Relaxed structures from a DFT study of the I2 stacking fault on (0001) in a random wurtzite Al0.833In0.167N alloy

They can include metastable forms and reference structures, such as a clean host or a free molecule. Learned potentials proposed many of the starting structures, and made any amorphous part.

The alloy (Al60In12N72), relaxed in r2SCAN:
144
Lattice="9.5278 -5.5009 0 0 11.0018 0 0 1.8336 15.3792" pbc="T T T"
Al 3.221 9.149 0.246
Al 0.044 9.173 0.222
Al 1.597 0.893 0.267
Al 4.709 0.917 0.287
In 7.923 1.012 0.318
In 0.037 3.597 0.29
Al 3.226 3.683 0.316
Al 6.293 3.694 0.267
Al 4.764 6.406 0.328
Al 7.937 6.383 0.315
Al 1.673 6.467 0.313
Al 6.266 -1.857 0.394
N 9.523 3.475 2.075
N 3.366 9.071 2.132
N 4.737 0.877 2.217
N 1.558 1.088 2.157
N 6.182 3.559 2.159
N 4.802 6.391 2.234
N 7.966 6.587 2.197
N 6.355 -1.814 2.293
N 3.172 3.678 2.265
N 1.61 6.425 2.254
N 9.5 -1.795 2.408
N 7.9 0.909 2.448
Al 3.171 1.818 2.811
Al 1.567 4.593 2.833
Al 4.766 4.593 2.835
Al 3.248 7.318 2.816
Al 6.365 7.371 2.848
In 1.635 10.064 2.843
Al 4.793 -0.936 2.859
Al 7.913 -0.918 2.939
Al 6.282 1.808 2.883
Al 9.511 1.797 2.881
Al 0.001 1.894 2.902
In 7.909 4.571 2.871
N 3.154 1.581 4.717
N 1.424 4.516 4.683
N 4.96 4.694 4.741
N 3.348 7.433 4.706
N 9.527 -3.69 4.815
N 4.78 -0.948 4.774
N 6.299 1.853 4.797
N 9.361 1.959 4.765
N 6.42 7.371 4.767
N 7.907 -0.906 4.854
N 7.969 4.627 4.997
N 1.581 10.02 4.97
In 3.207 3.618 5.321
Al 9.475 -1.855 5.417
Al 6.35 -1.834 5.407
Al 4.779 0.842 5.368
Al 1.537 0.852 5.435
Al 7.892 0.934 5.402
Al 6.407 3.663 5.438
In 1.595 6.467 5.425
Al 4.856 6.499 5.371
Al 3.22 9.178 5.446
Al 9.506 3.68 5.513
Al 7.944 6.46 5.452
N 6.349 -1.83 7.32
N 1.403 0.812 7.321
N 4.908 0.791 7.255
N 7.98 0.902 7.344
N 6.517 3.575 7.325
N 4.766 6.629 7.277
N 9.511 -1.825 7.357
N 9.526 3.65 7.406
N 3.055 3.727 7.397
N 7.905 6.476 7.356
N 3.157 9.169 7.364
N 1.591 6.42 7.545
Al 4.766 -0.975 7.943
Al 7.911 -0.924 7.912
Al 6.386 1.778 7.911
Al 7.98 4.649 7.933
Al 9.491 -3.648 7.971
In 3.173 1.736 8.04
Al 1.554 4.579 8.022
In 4.824 4.643 8.036
Al 0 7.346 7.978
Al 3.171 7.365 8.012
Al 6.354 7.397 7.967
Al 1.56 10.047 7.986
N 7.762 -0.999 9.833
N 6.169 1.762 9.808
N 7.943 4.863 9.839
N 0.118 7.429 9.848
N 4.679 -0.973 9.869
N 0.039 1.883 9.897
N 1.784 4.451 9.905
N 3.18 7.295 9.924
N 6.315 7.367 9.907
N 1.59 10.097 9.93
N 3.188 1.767 10.163
N 4.827 4.579 10.165
Al 6.222 -0.034 10.429
Al 7.934 -2.783 10.49
In 7.872 2.859 10.498
In 0.022 5.438 10.54
Al 4.718 8.226 10.516
Al 1.635 8.27 10.545
Al 0.037 11.077 10.534
Al 3.165 -0.06 10.613
Al 1.626 2.708 10.606
Al 4.741 2.728 10.64
Al 3.218 5.484 10.609
Al 6.365 5.597 10.6
N 6.142 0.087 12.292
N 8.095 -2.842 12.389
N 4.58 8.147 12.414
N 3.155 -0.048 12.538
N 1.646 2.712 12.519
N 4.757 2.77 12.546
N 3.187 5.479 12.525
N 6.355 5.584 12.518
N 1.573 8.236 12.466
N 0.045 11.036 12.477
N 7.924 3.018 12.637
N 0.17 5.39 12.682
In 6.33 -1.867 13.096
Al 1.618 0.907 13.134
Al 4.698 0.946 13.121
In 7.894 0.95 13.079
Al 0.07 3.555 13.12
Al 3.174 3.674 13.147
Al 6.276 3.773 13.142
Al 4.733 6.41 13.128
Al 7.978 6.398 13.119
Al 3.138 9.138 13.13
Al 0.069 9.233 13.098
Al 1.671 6.437 13.154
N 9.519 -2.078 14.982
N 4.757 0.926 15.037
N 6.145 3.781 15.01
N 1.766 6.527 15.047
N 4.761 6.457 15.047
N 0.198 9.24 14.973
N 3.235 9.17 15.046
N 1.641 0.91 15.062
N 3.143 3.69 15.069
N 7.928 6.387 15.058
N 7.756 0.831 15.154
N 6.344 9.152 15.23

The alloy (Al60In12N72), relaxed in r2SCAN:
144
Lattice="9.5278 -5.5009 0 0 11.0018 0 1.588 -0.9168 15.3761" pbc="T T T"
Al 3.226 -1.848 0.248
Al 0.041 9.172 0.223
Al 1.601 0.886 0.272
Al 4.705 0.915 0.288
In 7.91 1.013 0.315
In 0.043 3.589 0.291
Al 3.229 3.677 0.32
Al 6.289 3.688 0.265
Al 4.765 6.41 0.329
Al 7.938 6.377 0.316
Al 1.674 6.469 0.314
Al 6.265 -1.854 0.397
N 3.371 -1.926 2.133
N 9.524 3.48 2.075
N 7.966 -4.417 2.197
N 4.737 0.876 2.217
N 1.562 1.087 2.165
N 6.178 3.553 2.155
N 4.8 6.391 2.237
N 6.353 -1.813 2.296
N 3.17 3.675 2.272
N 1.611 6.428 2.254
N 9.501 -1.798 2.412
N 7.899 0.91 2.444
Al 6.365 -3.631 2.845
In 1.636 -0.94 2.847
Al 3.175 1.816 2.822
Al 1.564 4.598 2.835
Al 4.764 4.59 2.834
Al 3.246 7.322 2.816
Al 9.527 -3.609 2.904
Al 4.795 -0.933 2.865
Al 7.913 -0.916 2.939
Al 6.283 1.805 2.884
Al 9.51 1.799 2.876
In 7.903 4.567 2.865
N 3.166 1.58 4.736
N 1.413 4.534 4.689
N 4.954 4.69 4.743
N 3.343 7.444 4.704
N 9.518 -3.695 4.82
N 6.416 -3.637 4.765
N 4.786 -0.943 4.78
N 6.304 1.852 4.792
N 9.358 1.967 4.758
N 7.904 -0.902 4.855
N 7.959 4.616 4.985
N 1.586 10.024 4.975
In 3.193 3.627 5.317
Al 7.931 -4.563 5.45
Al 9.469 -1.856 5.414
Al 6.351 -1.84 5.406
Al 4.804 0.843 5.386
Al 1.536 0.856 5.434
Al 7.897 0.941 5.406
Al 6.401 3.654 5.439
In 1.588 6.49 5.433
Al 4.844 6.499 5.362
Al 3.23 -1.814 5.454
Al 9.502 3.688 5.506
N 6.359 -1.854 7.316
N 1.401 0.83 7.321
N 4.969 0.791 7.281
N 8.002 0.911 7.345
N 6.495 3.559 7.325
N 4.734 6.626 7.263
N 3.184 -1.805 7.374
N 9.499 -1.835 7.353
N 3.008 3.738 7.397
N 9.527 3.679 7.392
N 7.873 6.423 7.355
N 1.572 6.48 7.558
Al 9.444 -3.675 7.939
Al 6.328 -3.638 7.947
Al 7.911 -0.921 7.896
Al 4.81 -0.974 7.974
In 3.203 1.733 7.981
Al 6.438 1.784 7.978
Al 9.509 1.903 8.005
Al 1.516 4.631 7.996
In 4.793 4.636 8.009
Al 7.956 4.596 7.968
Al 3.17 7.396 8.03
Al 1.573 10.063 7.969
N 7.766 -0.989 9.797
N 9.357 -3.751 9.851
N 4.775 -0.979 9.909
N 1.628 -0.884 9.897
N 6.402 1.825 9.921
N 9.514 2.103 9.889
N 7.897 4.621 9.909
N 1.711 4.666 9.866
N 6.268 7.282 9.872
N 3.18 7.352 9.956
N 3.407 1.682 10.083
N 4.762 4.548 10.126
Al 7.817 -2.778 10.43
Al 6.305 -0.012 10.525
In 9.455 0.092 10.522
Al 9.524 5.458 10.49
Al 3.238 -0.095 10.59
In 1.617 2.681 10.569
Al 4.854 2.718 10.64
Al 7.914 2.834 10.552
Al 3.206 5.531 10.597
Al 6.325 5.496 10.566
Al 4.759 8.226 10.561
Al 1.613 8.317 10.555
N 7.744 -2.655 12.291
N 9.689 5.402 12.389
N 3.25 -0.073 12.507
N 6.33 0.028 12.459
N 4.808 2.72 12.549
N 7.917 2.823 12.481
N 6.193 5.419 12.456
N 3.155 5.495 12.505
N 4.749 8.227 12.499
N 1.627 8.278 12.49
N 9.507 0.263 12.654
N 1.772 2.631 12.71
Al 6.29 -1.79 13.09
In 9.496 -1.804 13.091
Al 1.675 0.786 13.115
Al 4.766 0.913 13.135
Al 7.847 1.017 13.114
Al 9.552 3.636 13.104
Al 6.331 3.67 13.144
Al 4.734 6.407 13.128
In 7.943 6.401 13.11
Al 1.649 6.481 13.12
Al 3.207 9.145 13.137
Al 3.277 3.683 13.163
N 6.346 -1.818 15.016
N 1.585 0.661 14.98
N 7.718 1.027 14.987
N 9.507 3.629 15.048
N 4.823 6.43 15.044
N 1.778 6.487 14.988
N 3.23 -1.847 15.062
N 4.731 0.931 15.062
N 6.352 3.709 15.057
N 3.362 3.774 15.056
N 9.348 -1.923 15.163
N 7.937 6.405 15.24

The alloy (Al60In12N72), relaxed in r2SCAN:
144
Lattice="9.5278 -5.5009 0 0 11.0018 0 -1.588 -0.9168 15.3802" pbc="T T T"
Al 3.219 -1.847 0.25
Al 0.045 9.173 0.217
Al 7.943 -4.615 0.311
Al 1.603 0.894 0.269
Al 4.706 0.911 0.288
In 7.92 1.005 0.318
In 0.043 3.598 0.299
Al 3.222 3.678 0.312
Al 6.29 3.687 0.265
Al 4.76 6.409 0.328
Al 1.668 6.468 0.307
Al 6.267 -1.859 0.395
N 3.369 -1.928 2.136
N -0.002 8.974 2.067
N 7.969 -4.413 2.194
N 4.735 0.876 2.218
N 1.564 1.088 2.16
N 6.18 3.557 2.158
N 1.608 6.422 2.246
N 4.801 6.392 2.237
N 6.355 -1.813 2.298
N 3.167 3.675 2.259
N 7.899 0.907 2.446
N -0.026 3.704 2.416
Al 6.368 -3.631 2.849
In 1.632 -0.942 2.839
Al 3.175 1.822 2.819
Al 1.57 4.594 2.835
Al 4.759 4.589 2.83
Al 3.241 7.317 2.812
Al 4.796 -0.933 2.867
Al 7.914 -0.917 2.943
Al 6.281 1.808 2.881
Al 0.002 1.89 2.903
In 7.911 4.569 2.86
Al -0.016 7.296 2.874
N 3.167 1.59 4.727
N 1.425 4.521 4.684
N 4.943 4.692 4.735
N 3.334 7.43 4.698
N 6.423 -3.634 4.778
N 4.787 -0.941 4.792
N 0.002 1.798 4.815
N 6.299 1.861 4.791
N -0.167 7.461 4.752
N 7.91 -0.902 4.858
N 1.581 -0.991 4.961
N 7.973 4.622 4.985
Al 3.22 -1.829 5.435
Al 6.36 -1.834 5.418
Al 1.552 0.84 5.419
Al 4.793 0.856 5.387
Al 7.891 0.948 5.394
Al -0.048 3.634 5.404
In 3.194 3.626 5.356
Al 6.4 3.677 5.419
In 1.579 6.47 5.442
Al 4.842 6.498 5.354
Al 7.948 -4.558 5.463
Al -0.023 9.171 5.516
N 4.737 6.634 7.25
N 3.166 -1.839 7.343
N 6.375 -1.827 7.347
N 1.441 0.783 7.293
N 4.94 0.824 7.29
N 7.972 0.932 7.325
N -0.014 3.64 7.328
N 6.495 3.62 7.292
N 7.912 -4.56 7.384
N 3.011 3.748 7.443
N 0.002 9.129 7.417
N 1.551 6.428 7.565
Al 6.336 -3.628 7.936
Al 4.771 -0.966 7.919
Al 7.961 -0.895 7.877
Al 0.003 1.808 7.936
Al 6.418 1.856 7.926
Al 1.575 -0.977 7.975
In 3.174 1.744 8.047
Al 7.982 4.602 7.967
In 4.8 4.661 8.033
Al -0.035 7.34 8.047
Al 3.143 7.364 7.999
Al 1.487 4.589 8.056
N 6.184 -3.751 9.85
N 4.6 -0.999 9.815
N 8.086 -0.815 9.767
N 0.228 1.716 9.834
N 6.343 2.105 9.834
N 1.605 -0.97 9.918
N 7.97 4.641 9.899
N 3.101 7.283 9.911
N 1.559 4.542 9.964
N -0.031 7.362 9.968
N 3.24 1.805 10.172
N 4.731 4.629 10.162
Al 4.648 -2.789 10.455
In 7.997 -2.803 10.495
Al 0.066 -0.042 10.526
In 6.309 0.088 10.482
Al 3.141 -0.05 10.599
Al 1.638 2.73 10.609
Al 7.954 2.838 10.551
Al 0.031 5.533 10.556
Al 3.096 5.485 10.579
Al 6.371 5.485 10.56
Al 1.568 8.23 10.564
Al 4.772 2.815 10.65
N 4.565 -2.67 12.311
N 6.527 5.416 12.441
N 0.077 -0.038 12.46
N 3.159 -0.002 12.515
N 1.603 2.723 12.523
N 7.97 2.791 12.489
N 2.966 5.403 12.464
N -0.031 5.494 12.47
N 1.562 8.229 12.503
N 8.129 -2.859 12.645
N 6.336 0.254 12.623
N 4.762 2.812 12.557
Al 8.038 -4.69 13.111
Al 3.112 -1.811 13.118
In 6.325 -1.813 13.076
Al 1.593 0.916 13.13
Al 4.682 0.998 13.138
Al 7.996 0.985 13.1
Al 6.384 3.648 13.141
Al 0.089 3.691 13.146
Al 3.14 3.656 13.146
Al 1.531 6.41 13.133
In 4.739 6.375 13.106
Al 0.026 9.169 13.117
N 7.946 -4.823 14.977
N 3.168 -1.828 15.035
N 4.552 1.018 15.008
N 0.178 3.776 15.04
N 1.638 6.431 15.048
N -1.399 6.488 14.973
N 1.557 0.935 15.057
N 6.338 3.637 15.072
N 3.169 3.704 15.059
N 0.053 9.166 15.051
N 6.173 -1.927 15.152
N 4.755 6.4 15.239

The alloy (Al60In12N72), relaxed in r2SCAN:
144
Lattice="9.5278 -5.5009 0 0 11.0018 0 1.588 0.9168 15.3847" pbc="T T T"
Al 0.035 9.163 0.212
Al 1.607 0.888 0.279
Al 4.719 0.919 0.294
In 7.924 1.003 0.329
In 0.045 3.589 0.311
Al 3.217 3.682 0.312
Al 6.284 3.687 0.272
Al 4.754 6.406 0.33
Al 7.942 6.382 0.307
Al 1.665 6.468 0.288
Al 3.216 9.154 0.27
Al 6.277 -1.855 0.385
N 9.522 3.462 2.063
N 3.365 9.071 2.146
N 4.742 0.879 2.219
N 1.561 1.083 2.167
N 6.175 3.552 2.16
N 1.607 6.422 2.24
N 4.795 6.388 2.235
N 7.973 6.584 2.192
N 6.363 -1.811 2.293
N 3.164 3.68 2.261
N 9.502 -1.8 2.426
N 7.902 0.904 2.455
Al 3.174 1.819 2.81
Al 1.565 4.595 2.842
Al 4.759 4.591 2.832
Al 3.245 7.317 2.817
Al 6.369 7.369 2.837
In 1.627 10.056 2.843
Al 9.527 -3.613 2.912
Al 4.799 -0.935 2.859
Al 6.285 1.804 2.888
Al 9.511 1.79 2.882
In 7.908 4.565 2.856
Al 7.916 -0.92 2.955
N 3.158 1.586 4.713
N 1.421 4.524 4.695
N 4.953 4.695 4.733
N 3.353 7.44 4.705
N 9.522 -3.7 4.829
N 4.788 -0.941 4.774
N 6.302 1.851 4.796
N 9.363 1.954 4.765
N 6.427 7.366 4.762
N 7.912 -0.905 4.877
N 7.971 4.611 4.979
N 1.584 10.012 4.966
In 3.205 3.621 5.328
Al 9.481 -1.866 5.432
Al 6.349 -1.84 5.409
Al 1.546 0.844 5.424
Al 4.782 0.851 5.371
Al 7.893 0.942 5.417
Al 6.4 3.664 5.422
In 1.602 6.481 5.429
Al 4.859 6.5 5.364
Al 3.231 9.188 5.447
Al 9.507 3.675 5.512
Al 7.936 6.432 5.458
N 6.347 -1.837 7.32
N 1.421 0.797 7.297
N 4.9 0.825 7.259
N 6.483 3.581 7.295
N 4.777 6.641 7.263
N 9.52 -1.854 7.387
N 7.977 0.921 7.372
N 9.535 3.638 7.406
N 3.036 3.751 7.403
N 7.884 6.403 7.372
N 3.186 9.205 7.365
N 1.618 6.47 7.548
Al 9.477 -3.739 7.945
Al 7.909 -0.929 7.889
Al 6.359 1.818 7.93
Al 4.791 -0.927 7.957
In 3.15 1.764 8.044
Al 9.546 1.853 8.013
Al 1.556 4.638 8.021
Al 7.961 4.551 7.968
In 4.807 4.664 8.031
Al 3.218 7.414 8.008
Al 6.363 7.384 7.974
Al 1.569 10.044 7.981
N 9.513 -3.938 9.832
N 7.766 -1.007 9.764
N 6.101 1.961 9.818
N 4.729 -0.856 9.88
N 9.685 1.909 9.898
N 7.91 4.498 9.893
N 1.755 4.694 9.897
N 6.359 7.327 9.912
N 3.281 7.406 9.91
N 1.607 10.062 9.912
N 3.096 1.856 10.166
N 4.76 4.651 10.151
In 9.552 -1.912 10.431
Al 6.26 -1.831 10.489
In 7.867 0.973 10.476
Al 9.546 3.678 10.533
Al 7.907 6.309 10.488
Al 1.718 6.493 10.482
Al 3.197 9.208 10.52
Al 1.557 0.832 10.591
Al 4.698 0.942 10.594
Al 6.308 3.687 10.578
Al 4.796 6.479 10.6
Al 3.19 3.709 10.651
N 6.194 -1.711 12.4
N 7.931 6.188 12.402
N 1.81 6.532 12.393
N 3.201 9.218 12.446
N 9.698 -1.968 12.524
N 1.572 0.828 12.504
N 4.72 0.956 12.519
N 9.531 3.62 12.479
N 6.305 3.672 12.491
N 4.823 6.48 12.505
N 7.752 1.028 12.587
N 3.189 3.695 12.566
Al 1.657 8.297 13.042
In 7.877 -2.808 13.125
Al 3.181 -0.003 13.118
Al 6.267 0.045 13.146
In 9.57 0.054 13.062
Al 1.668 2.642 13.113
Al 4.756 2.768 13.144
Al 7.876 2.817 13.112
Al 9.523 5.429 13.115
Al 3.27 5.547 13.109
Al 6.33 5.473 13.11
Al 4.738 8.29 13.107
N 1.764 8.314 14.934
N 1.601 2.51 14.985
N 7.752 2.859 14.994
N 6.343 5.534 15.042
N 3.341 5.603 15.018
N 4.816 8.272 15.037
N 9.367 -0.087 15.147
N 3.223 -0.013 15.059
N 6.335 0.007 15.062
N 4.743 2.769 15.076
N 9.499 5.463 15.061
N 7.923 8.228 15.261

The alloy (Al60In12N72), relaxed in r2SCAN:
144
Lattice="9.5278 -5.5009 0 0 11.0018 0 -1.588 0.9168 15.3881" pbc="T T T"
Al 3.218 -1.84 0.248
Al 0.039 9.173 0.236
Al 1.59 0.897 0.267
Al 4.723 0.914 0.299
In 7.931 0.989 0.315
In 0.048 3.596 0.296
Al 3.234 3.677 0.338
Al 6.293 3.672 0.261
Al 4.759 6.408 0.323
Al 7.931 6.38 0.308
Al 1.679 6.478 0.308
Al 6.269 -1.854 0.384
N 3.37 -1.926 2.13
N -0.002 8.976 2.083
N 7.967 -4.416 2.189
N 4.745 0.876 2.222
N 1.553 1.089 2.159
N 6.179 3.545 2.151
N 4.799 6.391 2.231
N 6.361 -1.809 2.29
N 3.171 3.678 2.278
N 1.614 6.43 2.251
N 7.905 0.903 2.445
N -0.028 3.705 2.412
Al 6.367 -3.63 2.84
In 1.637 -0.939 2.845
Al 3.173 1.817 2.811
Al 1.565 4.598 2.835
Al 4.767 4.591 2.831
Al 3.249 7.323 2.816
Al 4.799 -0.935 2.862
Al 6.289 1.801 2.886
Al -0.005 1.892 2.904
In 7.904 4.568 2.859
Al -0.014 7.296 2.881
Al 7.916 -0.918 2.951
N 3.158 1.584 4.718
N 1.416 4.527 4.685
N 4.957 4.693 4.734
N 3.353 7.444 4.704
N 6.425 -3.637 4.764
N 4.787 -0.943 4.778
N -0.01 1.803 4.816
N 6.304 1.849 4.795
N -0.164 7.456 4.764
N 7.91 -0.905 4.872
N 7.969 4.612 4.979
N 1.587 10.014 4.97
In 3.199 3.627 5.317
Al 6.349 -1.842 5.41
Al 1.536 0.848 5.419
Al 4.785 0.848 5.375
Al 7.897 0.942 5.415
Al -0.047 3.635 5.424
Al 6.404 3.66 5.426
In 1.603 6.479 5.429
Al 4.855 6.499 5.362
Al 7.939 -4.569 5.457
Al 3.231 -1.816 5.456
Al -0.022 9.177 5.509
N 6.349 -1.846 7.323
N 1.399 0.808 7.29
N 4.909 0.817 7.27
N 6.492 3.57 7.3
N 4.761 6.631 7.262
N 3.182 -1.801 7.38
N 7.989 0.921 7.364
N -0.008 3.648 7.368
N 3.019 3.763 7.393
N 7.889 6.405 7.369
N 0.005 9.148 7.401
N 1.615 6.466 7.546
Al 7.922 -0.93 7.875
Al 6.381 1.804 7.939
Al 6.354 -3.64 7.956
Al 4.796 -0.941 7.965
Al -0.06 1.789 7.96
In 3.139 1.767 8.001
Al 1.535 4.636 8.03
In 4.806 4.645 8.014
Al 7.963 4.56 7.974
Al 0.028 7.365 8.008
Al 3.206 7.402 8.028
Al 1.562 10.061 7.972
N 7.788 -1.004 9.736
N 6.153 1.922 9.84
N 1.6 -0.89 9.891
N 4.745 -0.893 9.901
N -0.033 1.623 9.86
N 7.911 4.523 9.906
N 1.719 4.694 9.914
N 6.33 7.271 9.875
N 0.183 7.451 9.884
N 3.261 7.385 9.95
N 3.088 1.857 10.109
N 4.762 4.581 10.128
Al 6.311 -1.899 10.425
Al 3.161 -1.784 10.504
Al 4.68 0.939 10.532
In 7.946 0.958 10.491
Al 7.895 6.337 10.509
Al 1.682 6.487 10.537
Al 0.031 9.219 10.521
Al 1.545 0.882 10.589
In -0.003 3.629 10.567
Al 3.163 3.692 10.622
Al 6.333 3.658 10.582
Al 4.777 6.403 10.582
N 6.523 -1.964 12.29
N 3.025 -1.699 12.41
N 4.589 1.02 12.418
N 7.929 6.344 12.449
N 0.019 9.217 12.45
N 1.515 0.963 12.518
N 6.371 3.604 12.515
N 3.107 3.689 12.525
N 4.772 6.225 12.472
N 1.652 6.461 12.472
N 8.15 1.012 12.614
N 0.006 3.69 12.71
In 6.34 0.007 13.042
Al 7.975 -2.85 13.082
Al 3.096 0.068 13.107
Al 4.697 2.794 13.084
Al 8.017 2.804 13.108
Al 6.363 5.432 13.122
Al 3.162 5.486 13.131
In 4.733 8.241 13.117
Al 1.568 8.285 13.089
Al -0.008 11.004 13.112
Al 1.582 2.761 13.189
Al 0.12 5.545 13.175
N 7.92 -2.985 14.96
N 3.166 0.019 15.034
N 4.579 2.837 14.973
N -1.399 8.331 14.986
N 1.647 8.273 15.026
N 6.18 -0.105 15.127
N 0.039 -0.003 15.056
N 1.572 2.763 15.109
N 3.175 5.532 15.058
N 6.335 5.46 15.068
N 0.194 5.608 15.073
N 4.751 8.237 15.251

The alloy (Al60In12N72), relaxed in r2SCAN:
144
Lattice="9.5278 -5.5009 0 0 11.0018 0 0 -1.8336 15.3858" pbc="T T T"
Al 0.049 9.172 0.245
Al 7.94 -4.609 0.311
Al 3.216 -1.839 0.253
Al 1.587 0.906 0.25
Al 4.702 0.918 0.297
In 7.927 0.991 0.313
In 0.029 3.605 0.296
Al 3.231 3.674 0.328
Al 6.296 3.673 0.273
Al 4.765 6.403 0.328
Al 1.685 6.459 0.32
Al 6.261 -1.853 0.374
N 3.369 -1.925 2.133
N 1.553 1.096 2.146
N 0.003 8.977 2.091
N 7.973 -4.408 2.193
N 4.735 0.879 2.219
N 6.181 3.549 2.161
N 4.804 6.39 2.234
N 6.36 -1.808 2.282
N 3.173 3.677 2.271
N 1.618 6.421 2.26
N 9.499 -1.793 2.413
N 7.903 0.902 2.443
Al 6.369 -3.627 2.841
In 1.639 -0.93 2.842
Al 3.17 1.821 2.811
Al 1.568 4.593 2.839
Al 4.767 4.591 2.834
Al 3.252 7.322 2.816
Al 9.526 -3.604 2.908
Al 4.798 -0.933 2.858
Al 6.287 1.801 2.883
Al 9.514 1.792 2.88
In 7.908 4.573 2.861
Al 7.914 -0.917 2.95
N 3.156 1.587 4.713
N 1.422 4.52 4.691
N 4.956 4.696 4.737
N 3.354 7.443 4.704
N 9.521 -3.696 4.825
N 6.426 -3.634 4.767
N 4.787 -0.942 4.773
N 6.303 1.848 4.791
N 9.36 1.953 4.763
N 7.91 -0.907 4.868
N 1.585 -0.986 4.963
N 7.969 4.614 4.986
In 3.206 3.624 5.329
Al 9.48 -1.861 5.429
Al 3.228 -1.813 5.448
Al 6.349 -1.838 5.411
Al 1.544 0.846 5.422
Al 4.782 0.85 5.368
Al 7.894 0.938 5.413
Al 6.4 3.659 5.424
In 1.601 6.479 5.422
Al 4.856 6.502 5.367
Al 7.937 -4.566 5.461
Al 9.509 3.673 5.508
N 6.346 -1.835 7.324
N 1.418 0.802 7.292
N 4.902 0.82 7.256
N 6.485 3.567 7.298
N 4.764 6.641 7.27
N 7.887 -4.592 7.379
N 3.175 -1.798 7.366
N 9.524 -1.843 7.378
N 7.981 0.91 7.362
N 3.041 3.758 7.406
N 0.01 9.136 7.402
N 1.609 6.468 7.539
Al 9.486 -3.711 7.937
Al 7.913 -0.93 7.899
Al 6.376 1.795 7.93
Al 6.354 -3.617 7.969
Al 1.563 -0.949 7.985
Al 4.78 -0.933 7.953
In 3.153 1.765 8.03
Al 7.965 4.547 7.954
Al 1.558 4.642 8.023
In 4.818 4.661 8.035
Al 0.01 7.348 8.011
Al 3.194 7.413 8.014
N 7.77 -1.02 9.776
N 0.011 1.624 9.818
N 6.144 1.905 9.819
N 6.337 -3.681 9.903
N 1.59 -0.911 9.923
N 4.703 -0.873 9.872
N 7.917 4.503 9.874
N 1.773 4.701 9.901
N 0.141 7.406 9.893
N 3.23 7.408 9.921
N 3.118 1.862 10.148
N 4.801 4.64 10.165
Al 7.93 -4.67 10.416
Al 3.161 -1.791 10.536
Al 6.239 -1.839 10.466
In 0.046 3.63 10.496
Al 1.674 6.486 10.528
Al 0.011 9.175 10.523
Al 1.565 0.876 10.595
Al 4.702 0.923 10.573
In 7.901 0.935 10.56
Al 6.346 3.633 10.552
Al 3.217 3.71 10.638
Al 4.753 6.486 10.58
N 8.092 -4.721 12.286
N 6.15 -1.719 12.368
N 6.381 3.417 12.448
N 3.119 -1.775 12.478
N 1.58 0.927 12.526
N 4.717 0.92 12.486
N 9.524 3.598 12.456
N 3.23 3.704 12.539
N 1.616 6.459 12.462
N 4.614 6.558 12.466
N 0.198 3.753 12.62
N 7.954 0.843 12.703
In 7.898 -2.743 13.015
Al 4.678 -2.671 13.108
Al 0.039 -0.086 13.051
Al 3.153 0.022 13.126
Al 6.268 0.028 13.114
Al 4.758 2.713 13.126
In 6.321 5.449 13.102
Al 0.097 5.538 13.144
Al 3.159 5.531 13.127
Al 1.594 8.26 13.096
Al 7.968 2.688 13.167
Al 1.691 2.763 13.158
N 9.512 -5.718 14.935
N 4.745 -2.722 15.033
N 6.148 0.083 14.995
N 0.205 5.57 15.016
N 1.631 8.254 15.046
N 7.752 -2.847 15.105
N 3.146 0.023 15.061
N 7.93 2.723 15.1
N 1.772 2.836 15.059
N 4.768 2.776 15.054
N 3.235 5.519 15.052
N 6.341 5.483 15.241
